Relaxed crystal structures

C4H12NBr (P4/nmm), relaxed in r2SCAN+rVV10:
{"group": "P4/nmm", "origin": 2, "cell": {"a": 7.547, "c": 5.385}, "sites": [["C", "8i", 0.25, 0.5892, 0.1614], ["H", "8i", 0.25, 0.0274, 0.0423], ["H", "16k", 0.0929, 0.6313, 0.7238], ["N", "2a", 0.75, 0.25, 0], ["Br", "2c", 0.25, 0.25, 0.6215]]}

C6H4BO2Br (C2/c), relaxed in r2SCAN+rVV10:
{"group": "C2/c", "cell": {"a": 10.611, "b": 9.956, "c": 7.048, "beta": 120.48}, "sites": [["C", "8f", 0.0704, 0.0115, 0.2665], ["C", "8f", 0.0703, 0.2252, 0.7655], ["C", "8f", 0.1443, 0.1055, 0.7826], ["H", "8f", 0.1252, 0.3192, 0.7775], ["H", "8f", 0.2534, 0.1048, 0.8063], ["B", "4e", 0, 0.2185, 0.25], ["O", "8f", 0.1167, 0.1425, 0.2781], ["Br", "4e", 0, 0.4093, 0.25]]}

C6H4BO2Br (C2/c), relaxed in r2SCAN:
{"group": "C2/c", "cell": {"a": 10.967, "b": 10.141, "c": 7.304, "beta": 119.13}, "sites": [["C", "8f", 0.0675, 0.0093, 0.2645], ["C", "8f", 0.0676, 0.223, 0.7642], ["C", "8f", 0.1387, 0.1056, 0.7793], ["H", "8f", 0.1201, 0.3155, 0.7752], ["H", "8f", 0.2435, 0.105, 0.801], ["B", "4e", 0, 0.2126, 0.25], ["O", "8f", 0.1118, 0.1379, 0.2745], ["Br", "4e", 0, 0.4, 0.25]]}

C5H10N2F2 (C2/c), relaxed in r2SCAN+rVV10:
{"group": "C2/c", "cell": {"a": 10.07, "b": 5.993, "c": 10.168, "beta": 96.78}, "sites": [["C", "4e", 0, 0.0632, 0.25], ["C", "8f", 0.0561, 0.3004, 0.8068], ["C", "8f", 0.2009, 0.0119, 0.4047], ["H", "8f", 0.0168, 0.3272, 0.902], ["H", "8f", 0.1338, 0.4232, 0.7959], ["H", "8f", 0.1571, 0.0172, 0.4984], ["H", "8f", 0.2111, 0.4051, 0.0839], ["H", "8f", 0.2322, 0.1796, 0.3801], ["N", "8f", 0.1079, 0.0735, 0.7964], ["F", "8f", 0.0357, 0.2142, 0.1546]]}

C5H10N2F2 (P21/m), relaxed in r2SCAN+rVV10:
{"group": "P2_1/m", "cell": {"a": 6.892, "b": 5.957, "c": 7.857, "beta": 102.06}, "sites": [["C", "2e", 0.9551, 0.25, 0.0398], ["N", "2e", 0.7008, 0.25, 0.1679], ["N", "2e", 0.7806, 0.25, -0.0833], ["C", "2e", 0.5815, 0.25, 0.3002], ["C", "2e", 0.6281, 0.25, -0.0029], ["H", "2e", 1.095, 0.25, 0.9988], ["H", "2e", 0.9961, 0.25, 0.3279], ["H", "2e", 0.4721, 0.25, -0.0688], ["C", "2e", -0.0958, 0.25, 0.1983], ["C", "2e", 0.7602, 0.25, 0.7284], ["H", "2e", 0.4253, 0.25, 0.2368], ["H", "2e", 0.6025, 0.25, 0.6693], ["H", "4f", 0.1695, -0.1009, 0.3117], ["H", "4f", 0.3855, -0.0995, 0.6201], ["F", "2e", 0.2297, 0.25, 0.7917], ["F", "2e", 1.2604, 0.25, 0.5088], ["H", "2e", 0.2411, 0.25, 0.6451]]}

LiC3H2N7·H2O (P-1), relaxed in r2SCAN+rVV10:
{"group": "P-1", "cell": {"a": 3.385, "b": 9.813, "c": 10.438, "alpha": 115.7, "beta": 89.79, "gamma": 99.26}, "sites": [["Li", "2i", 0.0112, 0.3208, 0.0007], ["C", "2i", 0.0815, 0.7614, 0.3146], ["C", "2i", 0.2056, 0.5496, 0.3126], ["C", "2i", 0.2854, 0.7755, 0.5478], ["O", "2i", 0.4545, 0.2152, 0.0009], ["N", "2i", 0.0266, 0.6554, 0.1828], ["N", "2i", 0.1058, 0.5213, 0.1815], ["N", "2i", 0.1945, 0.6998, 0.4006], ["N", "2i", 0.2611, 0.9222, 0.6256], ["N", "2i", 0.37, 0.9456, 0.7574], ["N", "2i", 0.4025, 0.707, 0.6227], ["N", "2i", 0.4531, 0.8191, 0.7557], ["H", "2i", 0.0414, 0.8796, 0.3529], ["H", "2i", 0.29, 0.4699, 0.3493], ["H", "2i", 0.4156, 0.114, 0.9153], ["H", "2i", 0.4645, 0.1954, 0.0865]]}

C6H6O8N4 (P-1), relaxed in r2SCAN+rVV10:
{"group": "P-1", "cell": {"a": 6.715, "b": 7.595, "c": 8.58, "alpha": 81.52, "beta": 75.09, "gamma": 79.06}, "sites": [["C", "2i", 0.0466, 0.2728, 0.3494], ["C", "2i", 0.078, 0.54, 0.6991], ["C", "2i", 0.1634, 0.8785, 0.7687], ["C", "2i", 0.268, 0.6776, 0.4752], ["C", "2i", 0.2876, 0.6932, 0.8179], ["C", "2i", 0.4028, 0.7759, 0.5513], ["H", "2i", -0.0149, 0.432, 0.7279], ["H", "2i", 0.1476, 0.977, 0.852], ["H", "2i", 0.2076, 0.2788, 0.3464], ["H", "2i", 0.3394, 0.6907, 0.9279], ["H", "2i", 0.3406, 0.6615, 0.3481], ["H", "2i", 0.4589, 0.1904, 0.5378], ["O", "2i", 0.0629, 0.7725, 0.4886], ["O", "2i", 0.182, 0.8884, 0.1346], ["O", "2i", 0.1991, 0.2514, 0.8766], ["O", "2i", 0.2391, 0.5055, 0.5588], ["O", "2i", 0.2856, 0.9347, 0.6151], ["O", "2i", 0.325, 0.3944, 0.021], ["O", "2i", 0.364, 0.0143, 0.2493], ["O", "2i", 0.463, 0.6679, 0.6862], ["N", "2i", 0.0406, 0.1463, 0.2413], ["N", "2i", 0.1594, 0.553, 0.8376], ["N", "2i", 0.2056, 0.0065, 0.208], ["N", "2i", 0.2362, 0.3874, 0.9151]]}

C6H6O8N4 (P21/c), relaxed in r2SCAN+rVV10:
{"group": "P2_1/c", "cell": {"a": 11.401, "b": 4.997, "c": 8.12, "beta": 101.73}, "sites": [["C", "4e", 0.0497, 0.9474, 0.0682], ["C", "4e", 0.153, 0.8133, 0.0046], ["C", "4e", 0.2265, 0.1547, 0.1999], ["H", "4e", 0.1511, 0.5965, 0.0155], ["H", "4e", 0.1569, 0.8713, 0.8759], ["H", "4e", 1.0122, 0.8154, 0.1515], ["O", "4e", 0.1028, 0.1747, 0.1649], ["O", "4e", 0.2874, 0.3155, 0.2863], ["O", "4e", 0.4529, 1.0087, 0.1652], ["O", "4e", 0.3757, 0.6825, -0.0006], ["N", "4e", 0.2544, 0.9267, 0.1204], ["N", "4e", 0.3738, 0.8698, 0.0929]]}

NaC2H3N4·2H2O (Pnma), relaxed in r2SCAN+rVV10:
{"group": "Pnma", "cell": {"a": 6.833, "b": 6.748, "c": 12.01}, "sites": [["Na", "4c", 0.1331, 0.25, 0.2241], ["C", "4c", 0.1182, 0.25, 0.518], ["C", "4c", 0.3339, 0.25, 0.5282], ["O", "8d", 0.1263, 0.5098, 0.7796], ["N", "4c", 0.0169, 0.25, 0.4228], ["N", "4c", 0.3163, 0.25, 0.938], ["N", "4c", 0.3284, 0.25, 0.0469], ["N", "4c", 0.4974, 0.25, 0.8946], ["H", "4c", 0.3751, 0.25, 0.6157], ["H", "8d", 0.0777, 0.0789, 0.7212], ["H", "8d", 0.1028, 0.6197, -0.0115], ["H", "8d", 0.1755, 0.0778, 0.8379]]}

NaC2H3N4·2H2O (P-1), relaxed in r2SCAN+rVV10:
{"group": "P-1", "cell": {"a": 5.348, "b": 6.952, "c": 7.776, "alpha": 98.95, "beta": 92.73, "gamma": 86.91}, "sites": [["Na", "2i", -0.0305, 0.2441, -0.001], ["C", "2i", 0.3274, 0.2731, 0.3962], ["C", "2i", 0.6123, 0.2153, 0.6164], ["N", "2i", 0.5707, 0.2334, 0.4552], ["N", "2i", 0.6657, 0.1984, 0.7623], ["N", "2i", 0.1401, 0.2723, 0.5133], ["N", "2i", 0.2701, 0.3154, 0.2433], ["O", "2i", 0.7532, 0.0147, 0.1446], ["O", "2i", 0.7624, 0.5329, 0.127], ["H", "2i", 0.4313, 0.3297, 0.1827], ["H", "2i", 0.1564, 0.1647, 0.588], ["H", "2i", -0.0348, 0.2887, 0.4599], ["H", "2i", 0.732, 0.0969, 0.2581], ["H", "2i", 0.5933, 0.952, 0.1302], ["H", "2i", 0.8315, 0.5519, 0.2466], ["H", "2i", 0.5985, 0.6005, 0.1386]]}
